Relaxed structures from a DFT study of Zn on Ta's site in Ta2O5 (C2/c)

They can include metastable forms and reference structures, such as a clean host or a free molecule. Learned potentials proposed many of the starting structures, and made any amorphous part.

A periodic cell (O50Ta19Zn, charge -3), relaxed in r2SCAN:
70
Lattice="6.4114 -7.3006 0.0282 -7.7548 -2.4335 5.341 -5.068 -7.3006 -5.3974" pbc="T T T"
Ta -0.662 -13.461 -4.13
O -5.463 -6.919 -4.045
Zn -3.641 -6.126 -3.957
Ta -3.632 -11.017 -3.931
O -1.788 -14.958 -3.374
O -1.787 -10.081 -3.4
O 2.102 -11.859 -2.827
O -4.304 -9.464 -2.847
O -7.165 -9.995 -2.58
O -0.747 -12.449 -2.547
O -0.762 -7.576 -2.544
O -3.27 -11.806 -2.041
O 3.137 -9.368 -1.994
O -3.265 -6.965 -1.922
Ta -1.458 -10.991 -1.462
Ta -7.847 -8.489 -1.465
Ta -1.498 -6.06 -1.477
O -6.091 -12.618 -1.389
O 0.311 -10.225 -1.359
Ta 2.092 -10.951 -1.31
Ta -4.281 -8.475 -1.301
O -6.076 -7.787 -1.349
O 0.322 -5.379 -1.329
Ta -4.373 -13.498 -1.2
Ta 2.091 -6.05 -1.23
O -8.841 -11.842 -0.751
O -2.42 -14.24 -0.692
O -2.459 -9.389 -0.696
O 3.953 -6.947 -0.673
O -2.462 -4.506 -0.689
O -4.984 -14.903 -0.283
O 1.458 -7.596 -0.155
O -4.959 -9.983 -0.149
O -4.968 -5.122 -0.147
O 1.437 -2.714 -0.116
O -7.845 -14.337 0.105
O -1.433 -11.882 0.144
O -7.82 -9.454 0.1
O -1.436 -7.016 0.134
O -1.447 -2.165 0.116
O -10.291 -10.155 0.586
O -3.954 -12.508 0.669
O -3.962 -7.636 0.693
O 2.419 -5.213 0.665
O -3.946 -2.765 0.704
Ta -8.584 -10.943 1.212
Ta -2.111 -8.526 1.216
Ta -8.546 -6.117 1.232
Ta -2.141 -3.655 1.243
O -6.755 -11.657 1.278
O -0.337 -9.235 1.345
O -6.745 -6.79 1.322
O -0.357 -4.362 1.329
Ta -4.999 -10.964 1.404
Ta -4.983 -6.073 1.428
Ta 1.442 -8.512 1.453
O -3.128 -10.063 1.989
O -9.44 -7.605 2.018
O -3.116 -5.213 1.985
O -5.643 -9.464 2.532
O 0.788 -6.998 2.499
O -5.611 -4.604 2.571
O -2.113 -7.566 2.8
O -8.509 -5.098 2.782
O -4.625 -6.964 3.354
O -4.618 -2.085 3.355
Ta -2.79 -10.922 3.922
Ta -2.766 -6.069 3.939
O -1.013 -10.215 4.012
Ta -5.658 -3.603 4.175

A periodic cell (O50Ta19Zn, charge -1), relaxed in r2SCAN:
70
Lattice="6.4114 -7.3006 0.0282 -7.7548 -2.4335 5.341 -5.068 -7.3006 -5.3974" pbc="T T T"
Ta -0.711 -13.451 -4.145
Zn -3.712 -6.357 -4.093
O -5.519 -6.933 -4.028
Ta -3.62 -10.991 -3.946
O -1.816 -14.962 -3.371
O -1.763 -10.068 -3.385
O 2.837 -11.832 -2.878
O -4.299 -9.465 -2.854
O -7.18 -9.985 -2.565
O -0.802 -7.454 -2.646
O -0.741 -12.478 -2.534
O -3.221 -11.805 -2.035
O 3.136 -9.342 -1.964
O -3.272 -6.985 -1.911
Ta -1.467 -10.971 -1.537
O 0.431 -10.362 -1.505
Ta -7.845 -8.461 -1.478
O -6.115 -12.618 -1.392
Ta -1.529 -6.131 -1.379
O 0.273 -5.37 -1.377
Ta -4.296 -8.497 -1.291
O -6.078 -7.78 -1.345
Ta -4.408 -13.489 -1.162
Ta 2.043 -6.033 -1.228
Ta 2.197 -10.902 -1.146
O -8.848 -11.843 -0.762
O -2.426 -9.393 -0.703
O 3.928 -6.948 -0.674
O -2.45 -14.248 -0.632
O -2.425 -4.536 -0.591
O -5.023 -14.891 -0.256
O 1.428 -7.585 -0.155
O -4.944 -5.181 -0.21
O -4.955 -9.99 -0.144
O 1.441 -2.734 -0.142
O -7.862 -14.33 0.119
O -7.807 -9.454 0.078
O -1.394 -11.805 0.166
O -1.411 -7.046 0.19
O -1.451 -2.183 0.151
O -10.29 -10.183 0.541
O -3.949 -12.462 0.635
O -3.959 -2.792 0.615
O -3.955 -7.661 0.7
O 2.41 -5.213 0.661
Ta -8.557 -10.926 1.154
Ta -8.513 -5.926 1.165
O -6.754 -11.678 1.296
O -0.337 -9.263 1.339
Ta -2.129 -8.585 1.255
O -6.803 -6.795 1.312
Ta -2.083 -3.693 1.295
Ta -5.02 -10.934 1.433
Ta -5 -6.113 1.406
O -0.327 -4.396 1.373
Ta 1.402 -8.461 1.482
O -3.136 -10.085 2.012
O -3.141 -5.222 1.983
O -9.895 -7.348 2.19
O -5.667 -9.445 2.524
O 0.757 -6.991 2.512
O -5.627 -4.615 2.504
O -2.121 -7.591 2.814
O -8.512 -5.078 2.795
O -4.651 -6.966 3.337
O -4.627 -2.096 3.323
Ta -2.784 -6.092 3.93
Ta -2.787 -10.909 3.979
O -1.005 -10.22 4.028
Ta -5.651 -3.633 4.11

A periodic cell (O50Ta19Zn, charge +1), relaxed in r2SCAN:
70
Lattice="6.4114 -7.3006 0.0282 -7.7548 -2.4335 5.341 -5.068 -7.3006 -5.3974" pbc="T T T"
Ta -0.783 -13.397 -4.185
Ta -3.614 -10.882 -4.076
O -5.629 -6.947 -4.147
Zn -3.878 -7.258 -3.725
O -1.86 -14.911 -3.37
O -1.782 -10.063 -3.434
O 2.215 -11.777 -2.929
O -4.256 -9.331 -2.918
O -0.798 -12.412 -2.564
O -7.171 -9.968 -2.598
O -0.836 -7.537 -2.636
O -3.303 -11.723 -2.097
O 3.169 -9.375 -1.998
O -3.299 -7 -1.84
Ta -1.338 -10.852 -1.567
Ta -7.841 -8.461 -1.523
O 0.426 -10.199 -1.413
O -6.074 -7.78 -1.359
Ta -1.526 -6.161 -1.399
O 0.252 -5.364 -1.441
Ta -4.169 -13.171 -1.334
O -6.027 -12.778 -1.285
Ta 2.031 -6.015 -1.288
Ta 2.188 -10.91 -1.16
Ta -4.325 -8.572 -1.184
O -8.828 -11.832 -0.82
O -2.59 -14.278 -0.67
O -2.432 -9.402 -0.715
O 3.885 -6.939 -0.705
O -2.453 -4.524 -0.685
O 1.396 -2.699 -0.267
O -4.965 -10.088 -0.178
O -4.962 -5.151 -0.218
O 1.396 -7.518 -0.137
O -1.442 -11.838 0.046
O -7.883 -14.313 0.092
O -7.802 -9.426 0.059
O -1.437 -2.182 0.102
O -1.408 -7.044 0.186
O -10.264 -10.188 0.453
O -3.968 -12.53 0.627
O 2.374 -5.159 0.626
O -3.954 -2.752 0.613
O -3.957 -7.692 0.688
Ta -8.519 -10.906 1.104
Ta -8.459 -5.933 1.156
Ta -2.075 -3.672 1.247
O -6.757 -11.704 1.275
O -0.326 -9.276 1.328
Ta -2.109 -8.586 1.257
O -6.762 -6.799 1.259
Ta 1.409 -8.468 1.438
Ta -4.969 -6.104 1.383
O -0.312 -4.342 1.379
Ta -5.022 -10.993 1.467
O -11.034 -7.577 1.511
O -3.098 -5.222 1.946
O -3.146 -10.088 1.985
O -9.651 -7.473 2.019
O -5.617 -4.596 2.433
O -5.692 -9.479 2.499
O 0.72 -7.057 2.639
O -2.112 -7.604 2.814
O -8.48 -5.049 2.751
O -4.643 -6.957 3.311
O -4.602 -2.082 3.291
Ta -2.767 -6.089 3.904
Ta -2.772 -10.867 3.954
O -0.989 -10.168 3.992
Ta -5.63 -3.592 4.009

A periodic cell (O50Ta19Zn, charge +3), relaxed in r2SCAN:
70
Lattice="6.4114 -7.3006 0.0282 -7.7548 -2.4335 5.341 -5.068 -7.3006 -5.3974" pbc="T T T"
Ta -0.776 -13.388 -4.207
O 0.802 -14.216 -4.145
Ta -3.573 -10.887 -4.085
Zn -3.934 -7.499 -3.743
O -1.864 -14.893 -3.363
O -1.776 -10.035 -3.445
O 2.248 -12.126 -2.866
O -4.248 -9.334 -2.907
O -0.788 -12.389 -2.583
O -7.159 -9.956 -2.576
O -0.884 -7.503 -2.649
O -3.276 -11.695 -2.103
O 3.126 -9.498 -2.067
O -3.306 -6.971 -1.924
Ta -1.306 -10.81 -1.62
Ta -7.832 -8.435 -1.546
O 0.46 -10.192 -1.438
O -6.062 -7.765 -1.379
Ta -1.511 -6.158 -1.35
O 0.255 -5.377 -1.428
Ta -4.179 -13.106 -1.334
O -6.038 -12.742 -1.297
Ta 2.037 -6.03 -1.288
Ta -4.346 -8.602 -1.128
Ta 2.193 -10.85 -0.948
O -8.834 -11.817 -0.822
O -2.597 -14.245 -0.673
O -2.426 -9.376 -0.726
O 3.882 -6.973 -0.718
O -2.455 -4.533 -0.637
O 1.406 -2.668 -0.254
O -4.983 -10.124 -0.202
O -4.969 -5.171 -0.233
O 1.394 -7.527 -0.142
O -1.402 -11.78 0.039
O -7.88 -14.307 0.085
O -7.788 -9.384 0.065
O -1.469 -2.207 0.098
O -1.41 -7.054 0.21
O -10.255 -10.16 0.433
O -3.976 -12.536 0.61
O 2.385 -5.161 0.605
O -3.962 -7.7 0.664
O -3.978 -2.735 0.686
Ta -8.505 -10.859 1.055
Ta -8.406 -5.879 1.071
O -6.754 -6.802 1.241
O -6.774 -11.729 1.273
Ta -2.108 -8.622 1.27
Ta -2.008 -3.687 1.293
O -0.327 -9.281 1.351
Ta -4.966 -6.113 1.4
O -0.27 -4.362 1.41
Ta -5.056 -11 1.481
Ta 1.365 -8.379 1.491
O -11.011 -7.425 1.544
O -3.163 -10.111 1.991
O -9.709 -7.432 2.039
O -3.094 -5.216 1.95
O -5.62 -4.591 2.409
O -5.706 -9.495 2.489
O 0.681 -7.012 2.641
O -8.506 -5.08 2.727
O -2.128 -7.61 2.811
O -4.653 -6.961 3.294
O -4.608 -2.056 3.299
Ta -2.759 -10.896 3.936
Ta -2.762 -6.089 3.893
O -1.002 -10.194 4.002
Ta -5.617 -3.586 3.98

A periodic cell (O50Ta19Zn, charge -2, atomic moments summing to 0.8 μB), relaxed in r2SCAN:
70
Lattice="6.4114 -7.3006 0.0282 -7.7548 -2.4335 5.341 -5.068 -7.3006 -5.3974" pbc="T T T"
Ta -0.674 -13.459 -4.129
Ta -3.625 -10.972 -3.974
O -5.469 -6.91 -4.042
Zn -3.625 -6.18 -3.883
O -1.817 -14.945 -3.369
O -1.793 -10.081 -3.397
O 2.113 -11.868 -2.867
O -4.303 -9.472 -2.842
O -7.175 -9.984 -2.594
O -0.76 -12.436 -2.547
O -0.76 -7.582 -2.547
O -3.277 -11.801 -2.043
O 3.142 -9.381 -1.998
O -3.26 -6.978 -1.918
Ta -1.403 -10.957 -1.459
Ta -7.848 -8.481 -1.465
Ta -1.481 -6.074 -1.472
O -6.078 -12.626 -1.386
O -6.074 -7.792 -1.35
Ta -4.298 -13.305 -1.276
Ta 2.126 -10.977 -1.331
O 0.348 -10.219 -1.348
Ta -4.282 -8.484 -1.287
O 0.327 -5.37 -1.331
Ta 2.093 -6.036 -1.219
O -8.85 -11.846 -0.756
O -2.445 -14.238 -0.695
O -2.451 -9.39 -0.699
O 3.947 -6.952 -0.666
O -2.457 -4.511 -0.694
O -5.002 -14.868 -0.225
O -4.965 -5.137 -0.171
O 1.419 -2.711 -0.155
O -4.951 -10.002 -0.143
O 1.44 -7.562 -0.108
O -7.848 -14.337 0.104
O -1.468 -11.886 0.126
O -7.826 -9.453 0.096
O -1.435 -7.021 0.138
O -1.452 -2.17 0.109
O -10.299 -10.164 0.575
O -4.002 -12.566 0.658
O -3.959 -7.643 0.694
O 2.408 -5.198 0.671
O -3.955 -2.775 0.693
Ta -8.584 -10.94 1.201
Ta -2.112 -8.527 1.223
Ta -8.531 -6.134 1.232
Ta -2.12 -3.662 1.241
O -6.76 -11.661 1.276
O -0.335 -9.236 1.348
O -6.738 -6.794 1.318
O -0.343 -4.366 1.341
Ta -5.018 -10.955 1.425
Ta 1.458 -8.559 1.441
Ta -4.971 -6.067 1.415
O -3.134 -10.07 1.985
O -9.441 -7.616 2.015
O -3.113 -5.213 1.979
O -5.612 -4.6 2.546
O -5.657 -9.477 2.551
O 0.74 -7.074 2.628
O -2.112 -7.567 2.807
O -8.508 -5.093 2.769
O -4.622 -6.962 3.355
O -4.621 -2.08 3.367
Ta -2.784 -10.919 3.914
Ta -2.779 -6.078 3.938
O -1.01 -10.195 4.019
Ta -5.657 -3.599 4.143

A periodic cell (O50Ta19Zn, atomic moments summing to 0.9 μB), relaxed in r2SCAN:
70
Lattice="6.4114 -7.3006 0.0282 -7.7548 -2.4335 5.341 -5.068 -7.3006 -5.3974" pbc="T T T"
Ta -0.764 -13.444 -4.156
Ta -3.584 -10.899 -4.065
O -5.614 -7.015 -4.107
Zn -3.759 -6.861 -3.813
O -1.867 -14.92 -3.352
O -1.775 -10.094 -3.435
O 2.043 -11.669 -2.945
O -4.262 -9.408 -2.903
O -0.742 -12.405 -2.581
O -7.173 -9.978 -2.613
O -0.8 -7.591 -2.597
O -3.282 -11.772 -2.091
O 3.175 -9.386 -2.002
O -3.307 -6.968 -1.911
Ta -1.344 -10.918 -1.479
Ta -7.844 -8.503 -1.499
Ta -1.483 -6.085 -1.517
O -6.085 -7.796 -1.367
Ta -4.166 -13.182 -1.291
O -6.022 -12.771 -1.279
O 0.398 -10.177 -1.324
Ta -4.307 -8.532 -1.262
Ta 2.083 -6.027 -1.262
O 0.314 -5.377 -1.331
Ta 2.175 -10.844 -1.111
O -8.824 -11.855 -0.804
O -2.611 -14.324 -0.656
O -2.447 -9.409 -0.733
O 3.911 -6.956 -0.698
O -2.455 -4.497 -0.696
O 1.404 -2.733 -0.268
O -4.957 -10.053 -0.189
O -4.944 -5.146 -0.237
O 1.423 -7.537 -0.113
O -1.458 -11.925 0.038
O -7.873 -14.364 0.069
O -7.805 -9.462 0.073
O -1.449 -7.029 0.116
O -1.441 -2.185 0.087
O -10.255 -10.216 0.483
O 2.402 -5.181 0.646
O -3.97 -2.75 0.625
O -3.948 -12.529 0.651
O -3.967 -7.676 0.661
O -5.398 -14.603 1.22
Ta -8.51 -10.965 1.15
Ta -2.101 -8.522 1.191
Ta -2.041 -3.691 1.23
O -6.725 -11.686 1.277
O -0.338 -9.261 1.324
O -6.726 -6.792 1.267
Ta -8.52 -6.109 1.26
Ta -4.981 -10.944 1.436
Ta -4.962 -6.093 1.368
O -0.294 -4.364 1.381
Ta 1.39 -8.458 1.473
O -3.081 -5.215 1.944
O -3.139 -10.064 1.979
O -9.406 -7.567 2.063
O -5.595 -4.593 2.443
O -5.683 -9.479 2.517
O 0.703 -7.075 2.679
O -2.102 -7.591 2.788
O -8.459 -5.036 2.757
O -4.624 -6.961 3.305
O -4.603 -2.102 3.306
Ta -2.736 -10.875 3.924
Ta -2.757 -6.106 3.905
O -0.963 -10.163 4.025
Ta -5.614 -3.619 4.036

A periodic cell (O50Ta19Zn, charge +2, atomic moments summing to 0.9 μB), relaxed in r2SCAN:
70
Lattice="6.4114 -7.3006 0.0282 -7.7548 -2.4335 5.341 -5.068 -7.3006 -5.3974" pbc="T T T"
Ta -0.777 -13.391 -4.201
O 0.801 -14.21 -4.137
Ta -3.572 -10.882 -4.079
Zn -3.917 -7.465 -3.74
O -1.862 -14.896 -3.363
O -1.769 -10.049 -3.44
O 2.175 -11.921 -2.989
O -4.253 -9.337 -2.911
O -0.786 -12.398 -2.575
O -7.16 -9.956 -2.586
O -0.84 -7.524 -2.643
O -3.276 -11.699 -2.094
O 3.143 -9.454 -2.043
O -3.311 -6.987 -1.883
Ta -1.306 -10.83 -1.594
Ta -7.835 -8.439 -1.53
O 0.465 -10.208 -1.438
O -6.066 -7.772 -1.371
Ta -1.543 -6.176 -1.394
O 0.241 -5.375 -1.439
Ta -4.173 -13.113 -1.323
O -6.034 -12.748 -1.293
Ta 2.018 -6.012 -1.286
Ta -4.325 -8.567 -1.159
Ta 2.216 -10.832 -0.969
O -8.829 -11.821 -0.827
O -2.601 -14.255 -0.671
O -2.42 -9.39 -0.721
O 3.886 -6.959 -0.713
O -2.458 -4.519 -0.658
O 1.407 -2.682 -0.258
O -4.965 -10.096 -0.189
O -4.956 -5.159 -0.243
O 1.397 -7.52 -0.136
O -1.417 -11.807 0.047
O -7.884 -14.304 0.083
O -7.785 -9.402 0.061
O -1.459 -2.197 0.102
O -1.416 -7.044 0.191
O -10.243 -10.167 0.439
O -3.97 -12.523 0.616
O 2.378 -5.159 0.609
O -3.959 -7.693 0.679
O -3.974 -2.729 0.68
Ta -8.499 -10.877 1.087
Ta -8.436 -5.895 1.118
O -6.759 -6.791 1.247
O -6.754 -11.718 1.272
O -0.324 -9.267 1.344
Ta -2.107 -8.603 1.261
Ta -2.006 -3.689 1.284
Ta -4.972 -6.101 1.387
O -0.268 -4.361 1.406
Ta -5.041 -10.976 1.471
Ta 1.372 -8.38 1.493
O -11.055 -7.484 1.505
O -3.089 -5.213 1.942
O -3.151 -10.099 1.992
O -9.715 -7.438 2.024
O -5.609 -4.584 2.415
O -5.695 -9.481 2.498
O 0.689 -7.013 2.648
O -8.486 -5.057 2.744
O -2.121 -7.605 2.81
O -4.653 -6.951 3.294
O -4.605 -2.058 3.299
Ta -2.756 -10.879 3.944
Ta -2.765 -6.085 3.896
O -0.989 -10.184 4.008
Ta -5.609 -3.587 3.995

A periodic cell (O120Ta47Zn, charge -3), relaxed in r2SCAN:
168
Lattice="-12.8228 0 -0.0563 -3.7247 7.3006 -10.7666 -3.7247 -7.3006 -10.7666" pbc="T T T"
O -7.868 0.368 -20.171
O -10.607 -0.367 -19.527
O -13.12 0.25 -18.987
O -15.977 -0.299 -18.722
O -12.089 -2.105 -18.181
O -18.481 0.317 -18.108
Ta -16.706 1.223 -17.665
Ta -10.253 -1.181 -17.617
O -8.477 -0.502 -17.488
O -14.894 1.911 -17.495
Ta -6.688 -1.178 -17.436
Ta -13.132 1.226 -17.409
O -17.669 -2.106 -16.884
O -11.252 0.342 -16.856
O -17.674 2.786 -16.869
O -7.346 -2.71 -16.298
O -13.744 -0.287 -16.293
O -7.357 2.154 -16.284
O -10.257 -2.176 -16.049
O -16.662 0.267 -16.042
O -10.246 2.696 -16.017
O -12.751 -2.808 -15.506
O -12.758 2.088 -15.483
O -6.36 -0.367 -15.447
Ta -17.315 -1.22 -14.958
Ta -10.889 -3.673 -14.924
O -15.551 -1.957 -14.854
Ta -10.926 1.194 -14.912
Ta -17.347 3.632 -14.939
O -9.118 -4.383 -14.838
O -9.141 0.488 -14.819
O -15.559 2.932 -14.83
Ta -7.339 -3.662 -14.732
Ta -13.766 -1.282 -14.715
Ta -7.367 1.184 -14.727
Ta -13.794 3.652 -14.725
O -11.928 -0.347 -14.193
O -11.907 4.496 -14.176
O -5.518 -2.785 -14.149
O -5.518 2.075 -14.138
O -14.401 -4.576 -13.701
O -8.033 -2.175 -13.611
O -14.455 0.259 -13.637
O -8.022 2.695 -13.6
O -14.398 5.127 -13.608
O -17.325 -5.136 -13.384
O -10.882 -2.719 -13.355
O -17.331 -0.281 -13.366
O -17.33 4.589 -13.359
O -10.908 2.145 -13.334
O -7.013 -4.53 -12.788
O -13.386 -2.071 -12.836
O -7.021 0.339 -12.77
O -13.418 2.757 -12.802
O -7.015 5.209 -12.768
Ta -11.573 -6.07 -12.235
O -9.801 -5.359 -12.165
Ta -5.169 -3.627 -12.195
O -16.238 -2.902 -12.169
Ta -11.638 -1.248 -12.228
O -9.824 -0.505 -12.163
Ta -5.18 1.216 -12.201
O -16.224 1.922 -12.155
Ta -11.574 3.656 -12.225
Ta -5.168 6.099 -12.195
Ta -14.443 1.22 -12.07
O -9.797 4.362 -12.135
Ta -8.027 -6.06 -12.03
Ta -14.525 -3.799 -11.98
Ta -8.073 -1.204 -12.041
Ta -8.023 3.665 -12.033
Ta -14.438 6.145 -12.011
O -12.562 -4.526 -11.487
O -6.191 -2.091 -11.456
O -12.606 0.343 -11.486
O -6.191 2.767 -11.46
O -12.574 5.178 -11.516
O -15.135 -5.214 -11.083
O -15.122 4.562 -10.977
O -8.705 -2.691 -10.913
O -15.106 -0.278 -10.944
O -8.699 2.152 -10.924
O -8.7 7.026 -10.929
O -11.543 -7.033 -10.668
O -11.575 2.687 -10.653
O -5.182 -4.607 -10.637
O -11.574 -2.158 -10.65
O -5.178 0.262 -10.626
O -5.176 5.115 -10.637
O -14.022 6.853 -10.186
O -7.738 -5.204 -10.131
O -14.097 -2.8 -10.131
O -7.688 -0.35 -10.098
O -14.093 2.077 -10.12
O -7.687 4.509 -10.092
Ta -12.302 6.09 -9.553
Ta -5.751 -6.164 -9.525
O -10.475 -4.376 -9.451
Ta -12.271 -3.714 -9.529
Ta -5.852 -1.257 -9.525
Ta -12.256 1.187 -9.549
Ta -5.85 3.629 -9.511
O -10.483 5.355 -9.479
Zn -15.146 -6.156 -9.37
Ta -8.698 -3.701 -9.354
O -4.069 -1.943 -9.425
Ta -15.108 -1.263 -9.382
O -10.477 0.481 -9.448
Ta -8.704 1.188 -9.354
O -4.072 2.916 -9.422
Ta -15.119 3.629 -9.396
Ta -8.732 6.069 -9.351
O -6.864 -2.785 -8.777
O -13.274 -0.351 -8.81
O -6.86 2.075 -8.783
O -13.269 4.493 -8.805
O -13.17 -5.194 -8.74
O -9.367 2.698 -8.253
O -2.979 -4.574 -8.232
O -9.37 -2.163 -8.236
O -2.959 0.257 -8.218
O -2.953 5.119 -8.222
O -12.241 -2.682 -7.981
O -5.849 -0.278 -7.959
O -12.256 2.147 -7.975
O -5.853 -5.148 -7.934
O -5.843 4.585 -7.944
O -8.385 -4.533 -7.412
O -14.756 -2.081 -7.447
O -8.352 0.343 -7.415
O -14.766 2.763 -7.44
Ta -12.912 -1.216 -6.863
Ta -12.932 3.664 -6.868
Ta -6.488 -3.679 -6.849
O -11.142 -0.497 -6.755
Ta -6.51 1.22 -6.834
O -11.149 4.357 -6.771
Ta -2.956 -3.68 -6.709
O -4.748 -2.929 -6.729
Ta -9.36 -1.218 -6.664
O -4.732 1.926 -6.747
Ta -9.373 3.656 -6.673
Ta -2.955 1.218 -6.647
O -7.537 -2.099 -6.095
O -13.941 0.34 -6.123
O -7.523 2.765 -6.11
O -10.03 2.133 -5.594
O -10.055 -2.705 -5.546
O -3.628 -0.277 -5.53
O -12.923 -2.167 -5.283
O -6.502 0.257 -5.27
O -12.925 2.69 -5.3
O -9.012 -0.352 -4.723
O -2.611 2.078 -4.704
O -2.608 -2.772 -4.647
Ta -7.199 -1.254 -4.156
Ta -13.595 1.189 -4.177
O -5.411 -1.947 -4.052
O -11.818 0.488 -4.083
Ta -3.639 -1.248 -3.958
Ta -10.047 1.224 -3.982
O -1.784 -0.351 -3.372
O -8.178 2.075 -3.428
O -4.287 0.257 -2.835
O -7.184 -0.285 -2.587
O -9.684 0.348 -2.059
O -12.494 -0.502 -1.417
O -2.468 0.337 -0.693

A periodic cell (O120Ta47Zn, charge -1), relaxed in r2SCAN:
168
Lattice="-12.8228 0 -0.0563 -3.7247 7.3006 -10.7666 -3.7247 -7.3006 -10.7666" pbc="T T T"
O -7.917 0.378 -20.141
O -10.631 -0.367 -19.533
O -13.127 0.261 -18.999
O -16.015 -0.163 -18.82
O -12.096 -2.094 -18.184
O -18.483 0.312 -18.083
Ta -10.258 -1.181 -17.613
Ta -16.724 1.168 -17.566
O -8.482 -0.502 -17.481
O -14.922 1.919 -17.548
Ta -6.699 -1.19 -17.425
Ta -13.155 1.229 -17.426
O -17.668 -2.094 -16.871
O -11.259 0.354 -16.863
O -17.612 2.783 -16.779
O -7.3 2.127 -16.357
O -7.35 -2.708 -16.286
O -13.761 -0.262 -16.292
O -10.263 -2.161 -16.038
O -16.629 0.25 -15.993
O -10.218 2.723 -16.04
O -12.761 -2.785 -15.505
O -12.735 2.099 -15.505
O -6.344 -0.364 -15.432
Ta -10.912 -3.656 -14.924
Ta -17.35 -1.27 -14.913
Ta -10.905 1.217 -14.946
Ta -17.25 3.621 -14.91
O -9.144 -4.383 -14.835
O -15.563 -1.964 -14.844
O -9.122 0.512 -14.847
O -15.503 2.914 -14.808
Ta -7.374 -3.67 -14.722
Ta -13.796 -1.274 -14.719
Ta -7.347 1.203 -14.745
Ta -13.73 3.669 -14.747
O -11.917 -0.33 -14.185
O -11.895 4.514 -14.192
O -5.533 -2.799 -14.134
O -5.502 2.098 -14.142
O -14.413 -4.575 -13.685
O -8.038 -2.169 -13.607
O -14.448 0.273 -13.637
O -8.005 2.718 -13.642
O -14.4 5.139 -13.648
O -17.339 -5.136 -13.361
O -17.34 -0.285 -13.354
O -10.898 2.161 -13.362
O -17.323 4.617 -13.359
O -10.894 -2.709 -13.341
O -7.032 -4.527 -12.779
O -13.386 -2.055 -12.841
O -7.026 0.353 -12.79
O -13.399 2.778 -12.811
O -7.007 5.215 -12.806
Ta -11.636 -1.174 -12.307
Ta -11.596 -6.054 -12.238
O -9.822 -5.337 -12.161
Ta -5.187 -3.634 -12.173
O -16.263 -2.888 -12.178
O -9.826 -0.49 -12.175
Ta -5.18 1.229 -12.203
O -16.229 1.946 -12.174
Ta -11.556 3.662 -12.231
O -9.783 4.377 -12.155
Ta -5.168 6.12 -12.198
Ta -14.444 1.257 -12.083
Ta -8.014 3.667 -12.054
Ta -14.44 6.127 -12.052
Ta -8.06 -6.045 -12.02
Ta -14.55 -3.771 -11.981
Ta -8.064 -1.191 -12.043
O -6.21 -2.086 -11.459
O -12.608 0.363 -11.497
O -6.189 2.78 -11.469
O -12.566 5.19 -11.526
O -12.588 -4.519 -11.428
O -15.164 -5.166 -11.052
O -15.118 4.566 -10.994
O -8.734 -2.681 -10.911
O -15.121 -0.229 -10.945
O -8.697 2.159 -10.95
O -8.716 7.03 -10.938
O -11.542 -7.031 -10.688
O -11.56 2.703 -10.659
O -5.196 -4.598 -10.609
O -11.566 -2.075 -10.637
O -5.181 0.271 -10.629
O -5.184 5.135 -10.643
O -14.102 -2.723 -10.162
O -14.022 6.846 -10.219
O -7.766 -5.199 -10.132
O -7.691 -0.341 -10.103
O -14.085 2.102 -10.126
O -7.69 4.521 -10.111
Ta -12.247 -3.503 -9.609
Ta -12.294 6.085 -9.583
Zn -15.209 -6.354 -9.52
Ta -5.809 -6.165 -9.534
Ta -5.853 -1.242 -9.526
O -10.477 0.497 -9.453
Ta -12.254 1.211 -9.547
Ta -5.848 3.643 -9.518
O -10.492 5.357 -9.466
O -10.542 -4.357 -9.439
Ta -8.734 -3.684 -9.357
O -4.064 -1.931 -9.428
Ta -15.124 -1.193 -9.381
Ta -8.707 1.208 -9.368
O -4.07 2.933 -9.429
Ta -15.119 3.647 -9.402
Ta -8.732 6.065 -9.36
O -6.872 -2.786 -8.796
O -13.272 -0.321 -8.799
O -6.859 2.089 -8.791
O -13.268 4.525 -8.796
O -13.623 -4.915 -8.571
O -15.034 -4.543 -8.321
O -9.37 2.712 -8.261
O -9.377 -2.154 -8.242
O -2.97 0.297 -8.216
O -2.955 5.138 -8.229
O -12.243 -2.632 -7.979
O -5.848 -0.273 -7.955
O -12.252 2.17 -7.973
O -5.866 -5.165 -7.943
O -5.85 4.598 -7.948
O -8.369 -4.522 -7.414
O -14.754 -2.028 -7.42
O -8.347 0.358 -7.426
O -14.766 2.786 -7.44
Ta -6.497 -3.677 -6.882
O -4.634 -3.061 -6.882
Ta -12.93 3.68 -6.862
Ta -12.901 -1.163 -6.835
Ta -6.514 1.244 -6.846
O -11.154 4.387 -6.769
Ta -9.345 -1.195 -6.673
O -11.125 -0.472 -6.746
O -4.737 1.953 -6.746
Ta -9.381 3.667 -6.68
Ta -2.847 -3.593 -6.558
Ta -2.962 1.259 -6.639
O -7.504 -2.089 -6.121
O -13.939 0.369 -6.117
O -7.533 2.781 -6.107
O -10.03 -2.702 -5.57
O -10.04 2.152 -5.59
O -3.622 -0.266 -5.538
O -12.915 -2.154 -5.274
O -6.5 0.279 -5.278
O -12.93 2.712 -5.287
O -2.606 -2.783 -4.76
O -9.004 -0.342 -4.732
O -2.623 2.087 -4.697
Ta -7.185 -1.22 -4.165
Ta -13.594 1.215 -4.17
O -5.396 -1.938 -4.095
O -11.824 0.497 -4.083
Ta -10.055 1.235 -3.986
Ta -3.651 -1.185 -3.941
O -1.789 -0.343 -3.385
O -8.195 2.094 -3.419
O -4.319 0.279 -2.856
O -7.174 -0.262 -2.594
O -9.685 0.354 -2.063
O -12.491 -0.485 -1.407
O -2.491 0.348 -0.709
